Relaxed structures from a DFT study of B on Al's site in YAl3N4 (Cm)

They can include metastable forms and reference structures, such as a clean host or a free molecule. Learned potentials proposed many of the starting structures, and made any amorphous part.

A periodic cell (Al26BN36Y9, charge -2), relaxed in r2SCAN:
72
Lattice="0 -9.8123 0 9.1326 0 5.0285 -8.6343 -4.9061 5.0669" pbc="T T T"
Y 0.008 -6.495 0.019
N -0.06 -8.13 1.339
N -0.022 -4.832 1.372
N 0.067 -1.683 1.431
Al 1.737 -8.103 1.972
Al 1.743 -4.921 2.026
Al 1.821 -1.586 2.067
Al -1.413 -8.155 2.538
Al -1.422 -4.847 2.544
Al -1.404 -1.64 2.505
Al 5.084 -6.432 2.995
N 5.02 -1.724 3.253
N -1.227 -9.818 3.488
N -1.287 -6.495 3.531
N 4.899 -4.632 3.514
N -1.332 -3.231 3.605
N -4.679 -13.033 3.93
N -4.68 -9.807 3.934
N 4.945 -9.235 3.922
N 1.252 -8.149 3.888
N 1.247 -4.881 3.915
N 7.071 -6.589 3.968
N -4.625 -6.502 3.969
N 1.361 -1.608 3.966
Al -5.655 -11.419 4.406
Al -5.51 -8.154 4.435
Al -5.584 -4.869 4.405
Al 0.418 -9.796 4.459
Al 0.379 -6.527 4.458
Al 0.388 -3.233 4.482
Al 6.512 -1.662 4.51
Al 6.408 -4.792 4.595
Al 6.433 -8.39 4.66
Y 3.306 -8.112 4.792
Y 3.444 -11.28 4.861
Y 3.25 -4.924 4.916
Y -2.76 -9.917 5.035
Y -8.528 -8.137 5.074
Y -2.746 -6.464 5.177
Y -8.394 -4.91 5.165
Y -2.876 -13.148 5.284
N -6.292 -11.392 6.195
N 3.363 -3.177 6.231
N 3.305 -9.74 6.33
N -2.511 -8.237 6.273
N 3.369 -6.547 6.328
N -6.199 -4.866 6.252
N -2.544 -11.47 6.504
N 0.098 -9.808 6.487
N -5.83 -8.163 6.5
N 0.112 -6.556 6.473
N 0.108 -3.274 6.479
N 6.005 -1.619 6.486
N 6.016 -8.171 6.601
N 6.002 -4.86 6.554
N -2.543 -4.909 6.727
Al -0.794 -11.463 7.145
Al 4.982 -9.765 7.096
Al -0.832 -8.199 7.106
Al 5.034 -6.528 7.121
Al 5.001 -3.227 7.107
Al -0.707 -4.916 7.228
Al 1.859 -9.782 7.414
Al -3.983 -8.177 7.409
Al 1.899 -6.538 7.413
Al 1.891 -3.228 7.363
B -3.323 -5.232 7.943
N 1.992 -4.871 8.321
N 1.889 -11.431 8.354
N 2.026 -8.146 8.437
N -1.267 -8.192 9.009
N -1.13 -5.009 9.089

A periodic cell (Al26BN36Y9, charge -4, atomic moments summing to 1.1 μB), relaxed in r2SCAN:
72
Lattice="0 -9.8123 0 9.1326 0 5.0285 -8.6343 -4.9061 5.0669" pbc="T T T"
Y 0.046 -3.369 0.068
N 0.066 -8.185 1.393
N -0.086 -5.039 1.439
N 0.031 -1.72 1.37
Al 1.82 -8.254 2.028
Al 1.701 -4.956 2.029
Al 1.877 -1.768 1.999
Al -1.397 -8.218 2.484
Al -1.376 -1.661 2.516
Al -1.511 -4.984 2.635
Al 4.884 -3.296 2.868
N 4.968 -8.032 3.24
N 4.832 -5.105 3.414
N -1.22 -9.832 3.469
N -1.258 -3.269 3.505
N -1.317 -6.692 3.595
N -4.673 -9.834 3.915
N 1.362 -8.23 3.938
N -4.723 -6.631 3.891
N 1.248 -4.947 3.935
N -4.679 -3.262 3.916
N 1.248 -1.669 3.923
N 4.967 -10.256 4.012
N 7.191 -3.217 3.968
Al -5.55 -11.455 4.419
Al -5.671 -8.248 4.366
Al -5.569 -4.932 4.358
Al 0.416 -9.851 4.451
Al 6.463 -8.182 4.492
Al 0.381 -6.607 4.48
Al 6.355 -4.933 4.513
Al 0.374 -3.279 4.461
Al 6.396 -1.489 4.624
Y 3.337 -1.686 4.769
Y 3.428 -8.357 4.855
Y 3.267 -4.871 4.928
Y -2.743 -9.674 5.035
Y -8.613 -11.502 5.078
Y -8.37 -4.968 5.147
Y -2.786 -3.359 5.077
Y -2.914 -6.46 5.206
N -6.316 -8.349 6.135
N -2.532 -11.374 6.246
N 3.349 -6.634 6.204
N -6.164 -4.946 6.209
N 3.286 -9.884 6.343
N 3.305 -3.238 6.331
N -5.862 -11.487 6.479
N 0.072 -9.814 6.47
N 6.001 -8.2 6.475
N -2.548 -8.139 6.519
N 0.1 -6.533 6.469
N 5.95 -4.947 6.5
N 0.081 -3.258 6.48
N 6.036 -1.638 6.592
N -2.599 -4.878 6.747
Al -0.881 -11.426 7.09
Al 4.981 -9.873 7.072
Al 4.991 -6.587 7.081
Al 5.001 -3.266 7.066
Al -0.819 -8.147 7.165
Al -0.768 -4.895 7.213
Al 1.879 -6.579 7.346
Al -4.006 -11.421 7.362
Al 1.82 -9.84 7.397
Al 1.852 -3.26 7.417
B -3.364 -14.344 7.944
N 1.87 -8.189 8.332
N 1.996 -4.94 8.298
N 1.962 -11.455 8.453
N -1.341 -11.417 8.991
N -1.116 -14.621 9.082

A periodic cell (Al26BN36Y9, charge -3, atomic moments summing to 0.6 μB), relaxed in r2SCAN:
72
Lattice="0 -9.8123 0 9.1326 0 5.0285 -8.6343 -4.9061 5.0669" pbc="T T T"
Y -0.007 -6.474 0.044
N -0.046 -8.143 1.324
N -0.06 -4.825 1.43
N 0.075 -1.654 1.412
Al 1.745 -8.104 1.962
Al 1.721 -4.908 2.043
Al 1.828 -1.574 2.051
Al -1.389 -11.424 2.503
Al -1.401 -8.172 2.527
Al -1.474 -4.842 2.648
Al 5.09 -6.455 2.979
N 5.01 -1.746 3.266
N -1.209 -9.806 3.482
N -1.251 -6.571 3.514
N 4.9 -4.66 3.509
N -1.296 -3.139 3.604
N -4.697 -13.005 3.923
N -4.673 -9.804 3.944
N 1.279 -8.148 3.88
N -4.65 -6.537 3.946
N 1.25 -4.874 3.934
N 1.385 -11.401 3.953
N 4.941 -9.274 3.959
N 7.073 -6.594 3.978
Al -5.662 -11.405 4.408
Al 0.433 -9.787 4.45
Al -5.519 -8.165 4.438
Al -5.554 -4.875 4.389
Al 0.382 -6.533 4.46
Al 0.396 -3.208 4.484
Al 6.5 -1.657 4.51
Al 6.405 -4.794 4.605
Al 6.431 -8.396 4.658
Y 3.311 -8.123 4.804
Y 3.453 -11.273 4.869
Y 3.255 -4.907 4.929
Y -2.733 -9.931 5.047
Y -8.539 -8.151 5.099
Y -2.754 -6.431 5.109
Y -8.368 -4.905 5.125
Y -2.867 -13.179 5.205
N -6.308 -11.374 6.199
N -6.175 -4.857 6.241
N 3.362 -3.163 6.226
N -2.505 -8.234 6.278
N 3.357 -6.554 6.314
N 3.297 -9.735 6.35
N -2.526 -11.487 6.515
N 0.1 -9.804 6.475
N -5.839 -8.159 6.501
N 0.118 -6.559 6.477
N 5.977 -4.856 6.545
N 0.121 -3.273 6.482
N 6.01 -1.61 6.485
N 6.019 -8.176 6.598
N -2.577 -4.922 6.745
Al -0.794 -11.472 7.147
Al 4.98 -9.763 7.101
Al -0.842 -8.194 7.105
Al 5.021 -6.53 7.108
Al 4.999 -3.221 7.107
Al -0.747 -4.917 7.201
Al 1.841 -9.787 7.419
Al -3.965 -8.191 7.408
Al 1.897 -6.55 7.415
Al 1.897 -3.228 7.366
B -3.338 -5.246 7.951
N 2.023 -4.877 8.303
N 1.871 -11.431 8.368
N 2.007 -8.159 8.448
N -1.276 -8.19 9.017
N -1.13 -5.01 9.08

A periodic cell (Al26BN36Y9, charge -1, atomic moments summing to 0.6 μB), relaxed in r2SCAN:
72
Lattice="0 -9.8123 0 9.1326 0 5.0285 -8.6343 -4.9061 5.0669" pbc="T T T"
N -0.099 -8.142 1.309
N -0.001 -4.831 1.367
N 0.031 -1.692 1.434
Al 1.696 -8.139 1.964
Al 1.763 -4.919 2.037
Al 1.79 -1.59 2.069
Al -1.421 -11.466 2.536
Al -1.427 -8.178 2.535
Al -1.41 -4.875 2.534
Al 5.277 -6.597 3.027
N 4.947 -1.437 3.376
N -1.275 -9.821 3.523
N 5.069 -8.579 3.479
N -1.27 -6.527 3.51
N 4.888 -4.693 3.481
N -1.344 -3.268 3.603
N -4.695 -13.068 3.943
N -4.686 -9.828 3.944
N 1.253 -8.173 3.875
N 1.247 -4.898 3.918
N -4.652 -6.524 3.955
N 7.1 -6.539 3.985
N 1.299 -1.627 3.966
Al -5.644 -11.448 4.426
Al -5.605 -4.897 4.417
Al 0.389 -9.804 4.463
Al -5.521 -8.168 4.458
Al 0.385 -6.547 4.454
Al 0.366 -3.266 4.483
Al 6.393 -4.778 4.606
Al 6.473 -1.634 4.552
Al 6.516 -8.317 4.681
Y 3.301 -8.178 4.795
Y 3.25 -5 4.906
Y 3.316 -1.619 4.927
Y -8.595 -11.394 5.084
Y -2.795 -9.868 5.123
Y -8.56 -8.138 5.069
Y -2.751 -6.459 5.121
Y -8.434 -4.937 5.157
Y -2.871 -13.127 5.263
N -6.267 -11.426 6.237
N -6.241 -4.879 6.249
N 3.348 -9.797 6.274
N -2.523 -8.15 6.346
N 3.354 -6.624 6.312
N 3.37 -3.289 6.266
N -2.478 -11.466 6.488
N 0.117 -9.79 6.491
N -5.825 -8.139 6.537
N 0.136 -6.567 6.478
N 0.137 -3.284 6.488
N 5.993 -1.641 6.518
N 5.999 -8.204 6.582
N -2.478 -4.945 6.639
N 6.005 -4.892 6.557
Al -0.731 -11.454 7.116
Al 5 -9.812 7.123
Al -0.827 -8.169 7.121
Al 5.018 -6.558 7.115
Al 5.012 -3.275 7.13
Al -0.683 -4.929 7.207
Al 1.89 -9.794 7.406
Al 1.898 -6.579 7.416
Al 1.895 -3.28 7.387
Al -3.959 -8.064 7.497
B -3.253 -4.985 7.878
N 1.912 -11.45 8.34
N 1.963 -4.92 8.333
N 2.024 -8.19 8.444
N -1.325 -8.146 9.024
N -1.221 -4.977 9.093

A periodic cell (Al26BN36Y9, charge +1, atomic moments summing to 0.8 μB), relaxed in r2SCAN:
72
Lattice="0 -9.8123 0 9.1326 0 5.0285 -8.6343 -4.9061 5.0669" pbc="T T T"
Y 0.077 -6.569 0.044
N 0.25 -8.253 1.364
N 0.131 -4.898 1.357
N 0.177 -1.665 1.366
Al 1.953 -8.211 2.125
Al 1.832 -4.902 2.096
Al 1.872 -1.692 2.126
Al -1.275 -8.207 2.454
Al -1.356 -4.914 2.454
Al -1.326 -1.67 2.464
N 4.632 -1.512 3.262
N -1.179 -9.838 3.425
N -1.187 -6.569 3.421
N 4.714 -4.8 3.435
N 4.803 -7.877 3.507
N -1.276 -3.298 3.491
N -4.626 -9.823 3.947
N 7.175 -9.748 3.969
N 1.331 -8.191 3.983
N -4.593 -6.568 3.964
N 1.28 -4.907 3.968
N -4.62 -3.277 3.972
N 1.284 -1.675 3.996
Al 6.287 -1.568 4.401
Al -5.516 -11.451 4.452
Al 0.421 -9.83 4.483
Al -5.518 -8.192 4.47
Al 6.398 -8.08 4.511
Al 0.419 -6.553 4.466
Al -5.473 -4.938 4.469
Al 6.332 -4.855 4.464
Al 0.365 -3.295 4.497
Y -2.685 -9.793 5.008
Y 3.286 -8.229 5.014
Y -2.665 -6.482 5.044
Y 3.216 -4.955 5.046
Y 3.243 -1.673 5.014
Y 9.119 -0.042 5.026
Y -2.757 -13.092 5.16
N -2.589 -8.14 6.347
N -2.57 -11.396 6.409
N 3.347 -9.853 6.373
N 3.344 -6.604 6.388
N 3.332 -3.304 6.387
N -5.812 -11.44 6.518
N 0.09 -9.795 6.512
N -5.828 -8.208 6.508
N 6.054 -8.179 6.5
N 0.024 -6.503 6.513
N 6.013 -4.908 6.496
N 0.003 -3.298 6.535
N 6.004 -1.642 6.457
N -5.592 -5.028 6.648
N -2.887 -4.925 6.598
Al 5.067 -9.828 7.112
Al -0.889 -8.157 7.126
Al 5.065 -6.562 7.121
Al 5.054 -3.283 7.126
Al -0.858 -11.409 7.168
B -4.139 -5.366 7.249
Al -0.974 -4.897 7.201
Al -4.08 -8.152 7.441
Al -4.065 -11.287 7.47
Al 1.863 -9.822 7.483
Al 1.862 -6.561 7.498
Al 1.857 -3.299 7.508
N 1.994 -11.463 8.466
N 1.994 -8.194 8.48
N 2.019 -4.934 8.516
N -1.346 -11.363 9.042
N -1.462 -8.102 8.986
Y 0.484 -8.186 10.079

A periodic cell (Al26BN36Y9, charge +3, atomic moments summing to 0.7 μB), relaxed in r2SCAN:
72
Lattice="0 -9.8123 0 9.1326 0 5.0285 -8.6343 -4.9061 5.0669" pbc="T T T"
Y 0.245 -9.814 0.177
N 0.123 -8.094 1.401
N 0.129 -4.91 1.393
N 0.124 -1.722 1.401
Al 1.839 -4.904 2.129
Al 1.772 -8 2.164
Al 1.782 -1.802 2.155
Al -1.365 -8.16 2.504
Al -1.353 -4.908 2.527
Al -1.363 -1.654 2.505
B 4.647 -9.81 2.773
N 4.921 -8.46 3.296
N 4.919 -1.347 3.297
N -1.149 -9.812 3.433
N 4.707 -4.905 3.44
N -1.321 -6.545 3.586
N -1.322 -3.274 3.584
N -4.589 -6.548 3.942
N -4.592 -3.265 3.941
N -4.598 -9.813 3.953
N 1.347 -8.154 4.008
N 1.25 -4.907 3.987
N 1.347 -1.659 4.002
Al -5.528 -4.908 4.217
Al -5.483 -11.436 4.469
Al 0.448 -9.814 4.49
Al -5.482 -8.19 4.468
Al 6.489 -8.249 4.463
Al 0.374 -6.543 4.512
Al 6.318 -4.905 4.479
Al 0.374 -3.27 4.508
Al 6.488 -1.564 4.463
Y -2.656 -9.815 5.005
Y 3.365 -8.194 4.969
Y 9.11 -6.513 5.016
Y 3.361 -1.624 4.966
Y 3.183 -4.909 5.071
Y -2.791 -6.381 5.264
Y -2.796 -3.425 5.265
N -2.568 -11.495 6.349
N 3.359 -9.816 6.334
N -2.567 -8.128 6.346
N -5.959 -4.925 6.262
N 3.433 -6.596 6.354
N 3.432 -3.221 6.353
N 0.095 -9.812 6.516
N 6.061 -8.201 6.457
N 0.135 -6.57 6.515
N -4.572 -4.895 6.45
N 6.058 -4.907 6.499
N 0.135 -3.242 6.513
N 6.064 -1.613 6.459
N -5.782 -11.448 6.572
N -5.779 -8.179 6.571
Al -0.852 -11.439 7.13
Al 5.077 -9.815 7.111
Al -0.853 -8.186 7.131
Al 5.146 -6.566 7.107
Al 5.145 -3.245 7.107
Al 1.957 -12.951 7.435
Al 1.955 -6.673 7.434
Al -0.072 -4.905 7.44
Al -4.017 -11.437 7.48
Al 1.894 -9.813 7.473
Al -4.016 -8.185 7.479
N 1.863 -4.906 8.268
N 2.027 -11.424 8.505
N 2.028 -8.202 8.503
N -1.456 -11.454 8.978
N -1.453 -8.168 8.98
N -1.141 -4.906 9.011
Y 0.481 -8.211 10.084

A periodic cell (Al26BN36Y9), relaxed in r2SCAN:
72
Lattice="0 -9.8123 0 9.1326 0 5.0285 -8.6343 -4.9061 5.0669" pbc="T T T"
N 0.013 -8.162 1.305
N 0.014 -1.655 1.308
N 0.121 -4.907 1.364
Al 1.764 -8.224 1.999
Al 1.861 -4.904 2.047
Al 1.764 -1.587 2
Al -1.383 -4.91 2.448
Al -1.392 -8.169 2.486
Al -1.391 -1.654 2.488
N 4.86 -8.142 3.449
N 4.735 -4.907 3.383
N -1.247 -9.818 3.456
N -1.269 -6.53 3.479
N -1.27 -3.294 3.481
N 4.858 -1.673 3.451
N -4.691 -9.811 3.944
N 1.25 -8.175 3.907
N 1.314 -4.905 3.887
N 1.249 -1.635 3.909
N -4.648 -6.511 3.982
N -4.649 -3.298 3.984
N 6.937 -9.811 4.296
Al -5.538 -11.473 4.442
Al -5.537 -8.148 4.442
Al 0.403 -6.516 4.38
Al 0.402 -3.295 4.383
Al 0.37 -9.811 4.45
Al -5.617 -4.905 4.489
Al 6.334 -4.903 4.457
Al 6.35 -8.065 4.691
Al 6.349 -1.743 4.693
Y 3.229 -8.185 4.928
Y 3.228 -1.631 4.931
Y -8.582 -11.427 5.046
Y -2.753 -9.81 5.035
Y -8.582 -8.2 5.046
Y 3.23 -4.907 5
Y -2.729 -6.466 5.119
Y -2.732 -3.341 5.123
N 3.346 -9.813 6.296
N 3.361 -6.566 6.321
N -6.152 -4.905 6.318
N 3.361 -3.248 6.324
N -2.548 -11.464 6.368
N -2.548 -8.154 6.368
N 0.133 -6.316 6.426
N 0.138 -3.501 6.425
N -5.841 -11.465 6.491
N 0.089 -9.81 6.5
N -5.841 -8.157 6.491
N -2.018 -4.905 6.491
B -0.564 -4.907 6.532
N 5.997 -4.906 6.489
N 5.973 -8.129 6.622
N 5.971 -1.685 6.623
Al 5.02 -9.813 7.117
Al -0.874 -11.474 7.153
Al -0.872 -8.139 7.151
Al 5.019 -6.522 7.158
Al 5.02 -3.292 7.16
Al 1.881 -9.815 7.434
Al 1.885 -6.497 7.431
Al 1.883 -3.323 7.43
Al -4.038 -11.469 7.491
Al -4.038 -8.158 7.49
Al -3.032 -4.908 8.027
N 1.986 -11.475 8.395
N 1.987 -8.156 8.396
N 1.983 -4.91 8.415
N -1.387 -11.426 9.031
N -1.386 -8.193 9.03
Y 0.441 -4.909 10.023

A periodic cell (Al26BN36Y9, charge +2), relaxed in r2SCAN:
72
Lattice="0 -9.8123 0 9.1326 0 5.0285 -8.6343 -4.9061 5.0669" pbc="T T T"
N 0.146 -8.2 1.201
N 0.168 -4.827 1.34
N 0.157 -1.513 1.251
Al 1.848 -8.186 2.003
Al 1.915 -4.885 1.995
Al 1.898 -1.527 1.968
Al -1.364 -11.315 2.344
Al -1.339 -8.152 2.348
Al -1.397 -4.916 2.346
Al 4.6 -9.763 2.563
N -1.23 -6.514 3.319
N -1.343 -3.215 3.313
N -1.233 -9.749 3.389
N 4.656 -4.884 3.444
N 4.622 -8.099 3.477
N 4.647 -1.635 3.46
Al 0.438 -3.254 3.694
N 1.268 -8.177 3.833
N 1.298 -4.87 3.847
N 1.239 -1.605 3.819
N -4.615 -9.731 3.95
N -4.658 -13.013 3.957
N 6.943 -9.78 3.987
N 7.141 -6.479 4.007
N 7.159 -3.281 3.984
N -4.465 -6.52 4.052
Al 0.404 -6.526 4.269
Al 0.373 -9.776 4.363
Al -5.484 -8.105 4.474
Al 6.204 -8.104 4.517
Al 6.24 -4.85 4.531
Al 6.225 -1.666 4.522
Al -5.461 -11.294 4.583
Al -5.406 -4.98 4.625
Y 3.106 -11.422 5.041
Y -2.706 -9.743 4.995
Y 3.102 -8.081 5.091
Y -2.498 -6.506 5.134
Y 3.159 -4.85 5.089
Y -2.69 -3.312 5.093
N 0.18 -6.8 6.193
N -2.616 -11.43 6.37
N 3.336 -9.776 6.352
N -2.557 -8.176 6.436
N 3.511 -3.204 6.371
N -5.81 -11.409 6.502
N 6.038 -11.373 6.49
N -5.817 -8.127 6.485
N 5.995 -8.129 6.49
N 3.362 -6.454 6.453
N -5.7 -4.861 6.546
N 6.024 -4.878 6.489
N 0.1 -9.822 6.557
N -2.396 -4.859 6.61
Al 5.039 -9.752 7.093
Al 5.221 -3.209 7.081
Al -0.849 -8.119 7.174
Al 5.073 -6.501 7.171
Al -1.147 -10.993 7.316
N -0.172 -5.969 7.439
Al -4.114 -11.418 7.536
Al 1.915 -9.778 7.525
Al -4.076 -8.149 7.517
Al 1.839 -6.447 7.538
B -1.399 -5.182 7.617
Al 2.727 -13.044 7.976
N 2.1 -11.39 8.543
N 2.023 -8.12 8.473
N 2.225 -4.881 8.591
Y 0.425 -4.873 9.816
Y 0.499 -8.113 10.05
Y 0.517 -11.392 10.063

A periodic cell (Al26BN36Y9, charge +4), relaxed in r2SCAN:
72
Lattice="0 -9.8123 0 9.1326 0 5.0285 -8.6343 -4.9061 5.0669" pbc="T T T"
N 0.15 -8.213 1.238
N 0.181 -4.875 1.328
N 0.156 -1.571 1.258
Al 1.832 -8.175 2.044
Al 1.91 -4.919 2.016
Al 1.862 -1.579 2.013
Al -1.361 -4.922 2.347
Al -1.354 -1.548 2.349
Al -1.331 -8.199 2.365
Al 4.441 -9.768 2.602
N -1.305 -6.544 3.345
N -1.324 -3.245 3.305
N -1.22 -9.794 3.388
N 4.623 -8.109 3.495
N 4.672 -4.87 3.453
N 4.611 -1.622 3.494
N 1.274 -4.919 3.846
Al 0.43 -3.288 3.795
N 1.243 -8.175 3.875
N 1.235 -1.637 3.867
N -4.648 -13.037 3.989
N -4.561 -9.784 3.983
N -4.673 -6.528 3.981
N 7.16 -6.473 4.008
Al 0.369 -6.545 4.202
Al 0.376 -9.8 4.366
Al 6.222 -8.106 4.492
Al 6.259 -4.832 4.509
Al 6.212 -1.641 4.5
Al -5.444 -11.323 4.61
Al -5.452 -8.247 4.619
Al -5.434 -4.872 4.73
Y -2.655 -9.764 5.016
Y -2.656 -13.069 5.075
Y 3.099 -11.461 5.101
Y 3.109 -8.115 5.097
Y -2.705 -6.462 5.067
Y 3.137 -4.877 5.081
N -0.149 -6.565 6.191
N -2.573 -11.431 6.405
N 3.365 -9.786 6.384
N -2.618 -8.106 6.381
N 3.535 -6.492 6.383
N 3.542 -3.265 6.388
N -5.797 -11.435 6.526
N -5.813 -8.158 6.541
N 6.067 -8.183 6.463
N -0.468 -5.375 6.534
N 6.094 -4.872 6.463
N 6.059 -1.574 6.464
N -5.792 -14.689 6.599
N 0.091 -9.741 6.572
N -2.673 -4.833 6.59
Al 5.074 -9.779 7.106
Al 5.25 -6.525 7.056
Al 5.254 -3.234 7.073
Al -0.949 -8.161 7.166
Al -1.096 -11.004 7.326
Al 1.949 -9.775 7.55
Al -4.091 -8.141 7.546
B -1.594 -5.004 7.494
Al -4.092 -11.418 7.552
Al 2.728 -6.516 7.968
Al 2.729 -3.238 7.967
N 2.119 -11.401 8.539
N 2.116 -8.164 8.55
N 2.199 -4.873 8.63
N -1.612 -14.686 8.931
N -1.464 -8.118 8.998
Y 0.431 -4.894 9.907
Y 0.507 -8.154 10.05
Y 0.528 -11.428 10.064

A periodic cell (Al26BN36Y9, charge -2), relaxed in r2SCAN:
72
Lattice="0 -9.8123 0 9.1326 0 5.0285 -8.6343 -4.9061 5.0669" pbc="T T T"
N 0.136 -8.238 1.297
N 0.13 -4.892 1.312
N 0.216 -1.616 1.426
N -3.192 -11.503 2.042
Al 1.839 -8.238 2.042
Al 1.823 -4.895 2.085
Al 1.888 -1.647 2.118
Al -1.284 -8.23 2.466
Al -1.315 -4.917 2.459
Al -1.323 -1.655 2.479
N 4.899 -1.556 3.301
N -1.21 -6.581 3.431
N 4.625 -4.829 3.446
N -1.136 -9.841 3.486
N 4.636 -8.074 3.476
N -1.143 -3.322 3.465
N 1.324 -8.266 3.871
N -4.747 -9.809 4.034
N 7.128 -6.4 3.964
N 1.297 -4.966 3.96
N 1.42 -1.708 4.032
N -4.552 -6.565 4.065
N -4.737 -3.344 4.07
Al 6.651 -1.689 4.058
Al 0.439 -6.649 4.443
Al 6.261 -4.859 4.438
Al -5.592 -11.475 4.528
Al 0.468 -9.894 4.473
Al 6.269 -7.993 4.458
Al -5.569 -4.976 4.539
Al 0.421 -3.321 4.495
Al -5.552 -8.167 4.55
Y -2.728 -12.918 4.948
Y -2.751 -9.747 4.951
Y 9.059 -6.567 5.021
Y 9.016 -3.193 5.007
Y 3.423 -1.691 5.01
Y 3.148 -8.203 5.101
Y 3.186 -4.961 5.104
Y -2.563 -6.366 5.161
N -2.532 -8.139 6.298
N 0.31 -6.886 6.319
N -2.641 -11.333 6.391
N 3.348 -9.89 6.391
N 3.281 -3.292 6.422
N -0.065 -13.071 6.515
N -5.866 -11.45 6.531
N 0.15 -9.918 6.473
N 6.044 -8.217 6.525
N 3.408 -6.588 6.462
N 6 -4.891 6.548
N -2.393 -4.607 6.457
N -5.788 -8.175 6.563
N -5.733 -4.924 6.561
Al -0.769 -8.29 6.991
Al -0.942 -11.357 7.164
Al 5.017 -9.866 7.22
Al 5.097 -6.567 7.203
B -1.202 -4.107 7.191
Al 4.973 -3.298 7.254
Al -3.982 -14.592 7.518
Al -4.124 -11.375 7.504
Al 1.874 -9.872 7.527
Al -3.994 -8.15 7.455
Al 1.816 -6.628 7.468
Al 1.784 -3.334 7.543
N 1.95 -11.504 8.508
N 1.978 -8.224 8.533
N 1.967 -4.999 8.499
N -1.253 -14.03 8.616
N -1.422 -8.38 8.774
Y 0.314 -4.969 9.976

A periodic cell (Al26BN36Y9, charge -1, atomic moments summing to 0.6 μB), relaxed in r2SCAN:
72
Lattice="0 -9.8123 0 9.1326 0 5.0285 -8.6343 -4.9061 5.0669" pbc="T T T"
N -0.014 -8.143 1.298
N -0.013 -1.673 1.299
N 0.117 -4.909 1.351
Al 1.733 -8.224 1.996
Al 1.851 -4.907 2.044
Al 1.734 -1.59 1.996
Al -1.382 -4.908 2.447
Al -1.41 -8.157 2.486
Al -1.41 -1.659 2.486
N -1.259 -9.814 3.446
N 4.866 -8.155 3.448
N 4.726 -4.907 3.389
N 4.864 -1.657 3.448
N -1.281 -6.517 3.479
N -1.28 -3.299 3.479
N -4.673 -13.049 3.931
N -4.68 -9.811 3.945
N 1.235 -8.177 3.9
N -4.675 -6.577 3.93
N 1.301 -4.907 3.877
N 1.236 -1.636 3.901
N 6.955 -9.813 4.311
Al -5.537 -11.456 4.427
Al 0.355 -9.813 4.437
Al -5.537 -8.169 4.428
Al 0.389 -6.519 4.381
Al 0.389 -3.296 4.383
Al -5.511 -4.906 4.544
Al 6.33 -4.906 4.453
Al 6.355 -8.083 4.686
Al 6.354 -1.73 4.685
Y 3.22 -8.192 4.909
Y 3.22 -1.624 4.912
Y -2.745 -9.813 5.049
Y 3.211 -4.908 4.997
Y -2.784 -6.433 5.128
Y -2.783 -3.381 5.128
N 3.343 -9.813 6.293
N 3.377 -6.576 6.29
N -6.257 -4.907 6.308
N 3.376 -3.239 6.292
N -2.558 -11.477 6.379
N -2.557 -8.149 6.378
N 0.212 -6.338 6.419
N 0.214 -3.482 6.416
N -5.851 -11.467 6.492
N 0.08 -9.812 6.481
N -5.851 -8.159 6.493
N -1.897 -4.908 6.535
B -0.477 -4.908 6.544
N 5.998 -4.906 6.487
N 5.974 -8.136 6.602
N 5.971 -1.677 6.601
Al -0.879 -11.5 7.143
Al 5.018 -9.813 7.119
Al -0.878 -8.12 7.141
Al 5.023 -6.541 7.144
Al 5.023 -3.272 7.145
Al 1.866 -9.813 7.418
Al 1.938 -6.499 7.446
Al 1.936 -3.318 7.446
Al -4.032 -11.475 7.492
Al -4.032 -8.15 7.492
Al -2.988 -4.906 7.996
N 1.982 -11.457 8.391
N 1.982 -8.171 8.393
N 2.046 -4.908 8.428
N -1.392 -11.43 9.03
N -1.393 -8.193 9.029
Y 0.489 -4.909 10.029
Y 0.546 -11.423 10.063
Y 0.544 -8.206 10.063

A periodic cell (Al26BN36Y9, charge +1, atomic moments summing to 0.7 μB), relaxed in r2SCAN:
72
Lattice="0 -9.8123 0 9.1326 0 5.0285 -8.6343 -4.9061 5.0669" pbc="T T T"
N 0.137 -8.224 1.258
N 0.175 -4.91 1.337
N 0.138 -1.598 1.262
Al 1.84 -8.184 2.02
Al 1.842 -1.632 2.022
Al 1.881 -4.909 2.07
Al -1.305 -8.189 2.433
Al -1.312 -4.91 2.427
Al -1.306 -1.629 2.432
Al 4.379 -9.809 2.542
N -1.221 -9.817 3.424
N -1.198 -6.55 3.421
N 4.732 -4.906 3.4
N -1.202 -3.272 3.424
N 4.646 -8.154 3.479
N 4.651 -1.657 3.473
N 1.284 -8.206 3.846
N 1.33 -4.91 3.934
N 1.283 -1.611 3.852
N -4.596 -9.813 3.965
N 7.016 -9.816 4.018
N -4.533 -6.531 4.013
N -4.544 -3.282 4.005
Al 0.405 -9.812 4.402
Al 0.446 -6.57 4.41
Al 6.338 -4.907 4.441
Al 0.447 -3.254 4.394
Al -5.472 -11.454 4.487
Al -5.469 -8.17 4.488
Al -5.489 -4.909 4.457
Al 6.22 -8.053 4.562
Al 6.224 -1.765 4.559
Y -8.595 -11.442 5.044
Y -8.593 -8.19 5.042
Y 3.259 -4.912 5.05
Y 3.125 -11.467 5.076
Y -2.688 -9.807 5.053
Y 3.114 -8.154 5.084
Y -2.598 -6.486 5.105
Y -2.621 -3.321 5.094
N 0.314 -12.791 6.353
N -2.557 -11.486 6.389
N 3.388 -9.814 6.373
N -2.552 -8.138 6.392
N 0.304 -6.817 6.357
N 3.438 -6.53 6.409
N 3.436 -3.283 6.4
N -5.806 -11.457 6.501
N 0.144 -9.821 6.491
N -5.806 -8.171 6.502
N 6.052 -8.17 6.512
N -5.811 -4.908 6.486
N 6.074 -4.908 6.482
N 6.052 -1.646 6.51
N -2.568 -4.897 6.659
Al -0.835 -11.424 7.119
Al 5.081 -9.813 7.128
Al -0.821 -8.192 7.112
Al 5.122 -6.532 7.156
Al 5.119 -3.283 7.15
Al -4.066 -11.449 7.497
Al 1.931 -9.81 7.514
Al -4.063 -8.176 7.495
Al 1.914 -6.559 7.462
Al 1.931 -3.253 7.474
B -1.835 -4.91 7.754
N 2.057 -11.449 8.488
N 2.06 -8.172 8.488
N 2.038 -4.908 8.452
N -1.417 -11.46 8.999
N -1.413 -8.169 8.995
Y 0.461 -4.911 9.963
